Relaxed surfaces of CaAuC4 (Pmma)

Miller indices refer to the conventional cell with roughly a = 4.9 Å, b = 4.3 Å, c = 7.9 Å. A slab's termination, or an adsorbate's site, needn't be the most stable one. Unless it was free, the lattice is the bulk crystal's, which may come from another functional.

A (001) slab (4 Au, 16 C and 4 Ca atoms), relaxed in r2SCAN with the first 10 atoms held:
24
Lattice="4.2586 0 0 0 4.9324 0 0 0 28.5059" pbc="T T F"
Au 2.129 1.233 12.133
Ca 0 3.699 13.025
C 0.713 0 15.489
C 3.546 0 15.489
C 1.421 1.233 15.496
C 2.838 1.233 15.496
C 0.713 2.466 15.489
C 3.546 2.466 15.489
C 1.421 3.699 15.481
C 2.838 3.699 15.481
C 0.711 2.469 7.442
C 3.548 2.469 7.442
C 1.422 3.699 7.444
C 2.837 3.699 7.444
C 0.711 4.93 7.442
C 3.548 4.93 7.442
C 1.419 1.233 7.455
C 2.84 1.233 7.455
Ca 0 1.233 9.993
Au 2.129 3.699 10.863
Ca 0 1.233 17.938
Au 2.129 3.699 18.811
Au 2.129 1.233 20.213
Ca 0 3.699 20.838
